Relaxed structures: Fm-3m Pt(111) on R-3c RhF3(01-12)

4 cells of Pt(111) on 1 of RhF3(01-12), with [1-21] along [2-1-10]; the film is strained by +0.4% and −4.6% in the plane and +2.9% along its normal. The learned potential PET-MAD placed the film on the substrate, for up to three pairs of terminations. DFT then relaxed up to 6 Å on each side of the interface, with the rest of the substrate held and the rest of the film rigid, and the same atoms of each slab alone.

The interface (42 F, 24 Pt and 14 Rh atoms), relaxed in r2SCAN+rVV10:
80
Lattice="4.8371 0 0 0 5.3081 0 0 0 51.84" pbc="T T F"
F 3.963 2.93 6.804
F 0.718 1.021 7.833
F 1.485 3.679 7.843
Rh 2.314 0.04 8.498
Rh 4.74 2.705 8.496
F 3.14 1.742 9.118
F 3.956 4.407 9.105
F 0.8 2.485 10.302
F 1.562 5.141 10.303
F 4.045 0.551 11.467
F 3.219 3.203 11.471
Rh 0.004 2.254 12.084
Rh 2.422 4.909 12.078
F 1.627 1.304 12.697
F 0.791 3.958 12.697
F 4.001 2.025 13.863
F 3.254 4.679 13.863
F 0.791 0.093 15.029
F 1.627 2.747 15.029
Rh 0 1.8 15.644
Rh 2.419 4.454 15.644
F 3.21 0.854 16.26
F 4.046 3.508 16.26
F 0.836 1.575 17.425
F 1.583 4.229 17.425
F 3.21 2.296 18.591
F 4.046 4.951 18.591
Rh 0 1.35 19.207
Rh 2.419 4.004 19.207
F 1.627 0.404 19.822
F 0.791 3.058 19.822
F 4.001 1.125 20.988
F 3.254 3.779 20.988
F 1.627 1.846 22.154
F 0.791 4.5 22.154
Rh 0 0.9 22.769
Rh 2.419 3.554 22.769
F 4.046 2.608 23.384
F 3.21 5.262 23.384
F 0.836 0.675 24.55
F 1.583 3.329 24.55
F 3.21 1.396 25.716
F 4.046 4.05 25.716
Rh 4.829 0.448 26.324
Rh 2.427 3.1 26.343
F 0.772 2.172 26.899
F 1.629 4.817 26.927
F 3.979 0.188 28.108
F 3.292 2.875 28.11
F 1.635 1.13 29.104
F 1.033 3.63 29.203
Rh 0.206 5.299 29.768
Rh 2.538 2.635 30.048
F 4.139 1.563 30.624
F 3.713 4.133 30.712
F 1.523 5.155 31.173
Pt 1.798 2.571 32.894
Pt 4.158 1.265 33.134
Pt 4.131 3.896 33.139
Pt 1.669 5.233 33.222
Pt 1.798 1.286 35.476
Pt 4.223 2.624 35.504
Pt 1.796 3.931 35.496
Pt 4.205 5.277 35.516
Pt 1.847 2.612 37.835
Pt 4.265 1.297 37.864
Pt 4.263 3.948 37.867
Pt 1.845 5.269 37.895
Pt 2.05 1.285 40.245
Pt 4.468 2.612 40.245
Pt 2.05 3.939 40.245
Pt 4.468 5.266 40.245
Pt 0.43 1.282 42.564
Pt 2.849 2.609 42.564
Pt 0.43 3.936 42.564
Pt 2.849 5.263 42.564
Pt 3.64 1.283 44.928
Pt 1.222 2.61 44.928
Pt 3.64 3.937 44.928
Pt 1.222 5.264 44.928

The slab of R-3c RhF3(01-12) alone (42 F and 14 Rh atoms), relaxed in r2SCAN+rVV10:
56
Lattice="4.8371 0 0 0 5.3081 0 0 0 38.4" pbc="T T F"
F 3.963 2.93 6.793
F 0.718 1.021 7.823
F 1.485 3.679 7.833
Rh 2.314 0.04 8.488
Rh 4.74 2.705 8.485
F 3.14 1.742 9.107
F 3.956 4.407 9.094
F 0.8 2.485 10.292
F 1.562 5.141 10.292
F 4.045 0.551 11.456
F 3.219 3.203 11.46
Rh 0.004 2.254 12.073
Rh 2.422 4.909 12.067
F 1.627 1.304 12.687
F 0.791 3.958 12.687
F 4.001 2.025 13.853
F 3.254 4.679 13.853
F 0.791 0.093 15.018
F 1.627 2.747 15.018
Rh 0 1.8 15.634
Rh 2.419 4.454 15.634
F 3.21 0.854 16.249
F 4.046 3.508 16.249
F 0.836 1.575 17.415
F 1.583 4.229 17.415
F 3.21 2.296 18.581
F 4.046 4.951 18.581
Rh 0 1.35 19.196
Rh 2.419 4.004 19.196
F 1.627 0.404 19.812
F 0.791 3.058 19.812
F 4.001 1.125 20.977
F 3.254 3.779 20.977
F 1.627 1.846 22.143
F 0.791 4.5 22.143
Rh 0 0.9 22.759
Rh 2.419 3.554 22.759
F 4.046 2.608 23.374
F 3.21 5.262 23.374
F 0.836 0.675 24.54
F 1.583 3.329 24.54
F 3.21 1.396 25.706
F 4.046 4.05 25.706
Rh 4.832 0.448 26.319
Rh 2.414 3.101 26.322
F 0.789 2.156 26.927
F 1.621 4.807 26.928
F 4.021 0.222 28.09
F 3.276 2.869 28.099
F 1.695 0.97 29.259
F 0.885 3.607 29.278
Rh 0.094 0 29.896
Rh 2.52 2.663 29.879
F 4.104 1.68 30.546
F 3.348 4.322 30.541
F 0.898 5.063 31.579

The strained slab of Fm-3m Pt(111) alone (24 Pt atoms), relaxed in r2SCAN+rVV10:
24
Lattice="4.8371 0 0 0 5.3081 0 0 0 25.6" pbc="T T F"
Pt 3.901 1.269 6.936
Pt 1.482 2.596 6.936
Pt 3.9 3.923 6.936
Pt 1.482 5.25 6.936
Pt 1.777 1.271 9.31
Pt 4.195 2.598 9.31
Pt 1.777 3.925 9.31
Pt 4.195 5.252 9.31
Pt 4.31 1.272 11.663
Pt 1.892 2.599 11.663
Pt 4.31 3.926 11.663
Pt 1.892 5.253 11.663
Pt 2.121 1.272 14.029
Pt 4.539 2.599 14.029
Pt 2.121 3.926 14.029
Pt 4.539 5.253 14.029
Pt 0.501 1.269 16.348
Pt 2.92 2.596 16.348
Pt 0.501 3.923 16.348
Pt 2.92 5.25 16.348
Pt 3.711 1.27 18.711
Pt 1.293 2.597 18.711
Pt 3.711 3.924 18.711
Pt 1.293 5.251 18.711
